Relaxed point defects in GeMg7S6Se2 (Fm-3m)

Each is one defect in a periodic cell, named by the atoms that it adds and removes. Nearby atoms may have rearranged, and its site needn't be the most stable one. Unless it was free, the lattice is the bulk crystal's, which may come from another functional.

P in place of one S atom (Ge4Mg28PS23Se8, charge -1), loosely relaxed in r2SCAN+rVV10:
64
Lattice="0 10.5875 0 -10.5875 0 0 0 0 10.5875" pbc="T T T"
S -5.29 2.629 0.001
S -7.98 5.292 0
S -0.02 7.872 0
Ge -10.335 10.585 0
S -2.806 10.586 0.003
Mg -7.936 0.003 2.605
S -5.279 0.005 2.624
Mg -2.642 0.001 2.603
Mg -5.299 2.639 2.636
Mg -0.001 2.637 2.632
Se -2.644 2.659 2.642
Mg -7.941 5.296 2.64
Mg -2.645 5.295 2.632
S -0.003 5.3 2.606
Mg -5.296 7.951 2.632
Mg 0 7.953 2.633
Se -7.949 2.665 2.671
S -5.291 5.291 2.685
Se -7.935 7.926 2.659
Se -2.654 7.931 2.655
S -0.019 10.586 2.709
Mg -10.582 0 5.29
Ge -5.282 0.002 5.29
S -2.606 0.006 5.287
Mg -7.941 2.647 5.289
Mg -2.646 2.638 5.291
S -0.01 2.611 5.294
S -5.283 2.693 5.287
Ge -10.586 5.295 5.29
S -7.897 5.3 5.286
Mg -5.292 5.295 5.29
S -2.688 5.291 5.294
Mg -7.94 7.946 5.289
S -5.291 7.898 5.294
Mg -2.644 7.953 5.29
S -0.002 7.98 5.286
S -7.98 10.586 5.294
S -0.013 0.007 7.864
Mg -5.298 2.638 7.948
Se -2.655 2.647 7.938
Se -7.937 2.678 7.906
Mg -7.941 5.295 7.939
S -5.283 5.298 7.892
Mg -2.645 5.294 7.947
Se -7.948 7.913 7.919
Mg -5.298 7.949 7.947
Se -2.644 7.942 7.925
Mg -0.001 7.955 7.949
Mg -7.942 0.001 7.972
Mg -2.64 0 7.982
Mg -0.001 2.634 7.952
S -0.01 5.292 7.973
S -5.291 10.585 7.956
P -7.951 0.004 10.583
Mg -7.943 2.614 10.584
Mg -2.641 2.606 10.584
S -0.013 2.719 10.58
Mg -10.582 5.295 10.585
Ge -5.283 5.292 10.582
S -2.606 5.299 10.58
Mg -7.938 7.981 10.583
S -5.281 7.964 10.58
Mg -2.643 7.984 10.584
Mg -5.326 10.586 10.585

P in place of one S atom (Ge4Mg28PS23Se8, charge +1), loosely relaxed in r2SCAN+rVV10:
64
Lattice="0 10.5875 0 -10.5875 0 0 0 0 10.5875" pbc="T T T"
P -8.151 -0.001 -0.001
Ge -10.485 10.572 0.015
S -0.046 0.003 2.542
Mg -7.939 0.005 2.632
S -5.293 0.018 2.568
Se -2.648 2.654 2.633
Mg -0.007 2.671 2.65
Mg -2.671 5.301 2.65
S -0.019 5.302 2.576
Mg -5.315 7.939 2.649
Se -2.666 7.95 2.636
Mg -2.661 0.009 2.672
Se -7.959 2.665 2.655
Mg -5.305 2.668 2.65
Mg -7.949 5.3 2.652
S -5.306 5.299 2.674
Se -7.957 7.934 2.653
Mg -0.013 7.93 2.657
S -8.008 0.005 5.281
Ge -5.305 0.012 5.289
S -2.603 0.014 5.288
Mg -0.008 0.006 5.309
S -0.022 2.592 5.284
Mg -7.944 2.668 5.286
S -5.294 2.692 5.281
Mg -2.665 2.669 5.288
S -7.909 5.302 5.285
Mg -5.303 5.3 5.287
S -2.698 5.3 5.287
Ge -0.003 5.302 5.286
Mg -7.95 7.935 5.287
S -5.306 7.91 5.289
Mg -2.671 7.938 5.286
S -0.02 8.012 5.285
Mg -7.943 0.003 7.95
Mg -2.643 0.008 7.901
Se -2.652 2.647 7.94
Se -7.943 2.668 7.918
Mg -5.298 2.67 7.917
Mg -0.004 2.663 7.925
Mg -7.944 5.301 7.919
S -5.294 5.306 7.897
Mg -2.665 5.299 7.918
Se -7.959 7.931 7.922
Mg -5.306 7.938 7.918
Mg -0.007 7.938 7.916
Se -2.649 7.954 7.933
S -5.269 0.004 7.998
S -0.029 0.006 8.005
S -0.022 5.304 7.995
Mg -5.29 0.009 10.578
S -2.418 0.014 10.574
Mg -7.942 2.637 10.584
S -5.268 2.589 10.583
S -0.029 2.582 10.581
Mg -2.642 2.685 10.579
S -8.007 5.307 10.582
Ge -5.303 5.298 10.574
S -2.603 5.299 10.573
Mg -0.007 5.279 10.581
Mg -2.66 7.915 10.578
Mg -7.94 7.955 10.582
S -5.294 8.019 10.569
S -0.046 8.044 10.584

P in place of one S atom (Ge4Mg28PS23Se8, atomic moments summing to 0.6 μB), loosely relaxed in r2SCAN+rVV10:
64
Lattice="0 10.5875 0 -10.5875 0 0 0 0 10.5875" pbc="T T T"
Ge -10.348 10.572 0.015
Mg -7.938 0.005 2.625
S -5.3 0.016 2.601
Mg -2.661 0.007 2.619
S -0.034 0.006 2.626
Mg -5.306 2.659 2.638
Se -2.649 2.657 2.639
Mg -0.009 2.66 2.635
Mg -7.953 5.301 2.644
Mg -2.667 5.298 2.636
S -0.02 5.307 2.591
Mg -5.312 7.949 2.639
Se -2.664 7.94 2.647
Mg -0.009 7.946 2.641
Se -7.959 2.667 2.664
S -5.308 5.3 2.682
Se -7.95 7.932 2.656
S -7.999 0.006 5.282
Ge -5.292 0.01 5.289
S -2.608 0.014 5.282
Mg -0.005 0.005 5.297
S -0.026 2.602 5.283
Mg -7.952 2.663 5.288
S -5.299 2.695 5.28
Mg -2.664 2.657 5.289
S -7.904 5.306 5.281
Mg -5.299 5.299 5.288
S -2.696 5.3 5.287
Ge -0.008 5.3 5.287
Mg -7.953 7.944 5.287
S -5.308 7.904 5.288
Mg -2.667 7.951 5.29
S -0.02 7.997 5.279
Mg -7.945 0.003 7.946
Mg -2.653 0.005 7.949
S -0.025 0.011 7.94
Se -2.658 2.648 7.939
Se -7.946 2.673 7.914
Mg -5.303 2.658 7.928
Mg -0.007 2.653 7.934
Mg -7.952 5.299 7.924
S -5.299 5.307 7.894
Mg -2.664 5.298 7.93
Se -7.959 7.923 7.92
Mg -5.306 7.949 7.928
Se -2.649 7.948 7.93
Mg -0.009 7.952 7.926
S -5.294 0.005 7.971
S -0.026 5.304 7.984
P -8.017 0.006 10.58
Mg -5.246 0.006 10.581
S -2.676 0.008 10.579
Mg -7.945 2.641 10.584
S -5.294 2.616 10.582
Mg -2.652 2.638 10.583
S -0.025 2.648 10.576
S -7.998 5.305 10.581
Ge -5.292 5.298 10.577
S -2.608 5.305 10.573
Mg -0.006 5.291 10.582
Mg -7.938 7.962 10.582
S -5.301 7.986 10.572
Mg -2.661 7.969 10.581
S -0.034 7.959 10.581
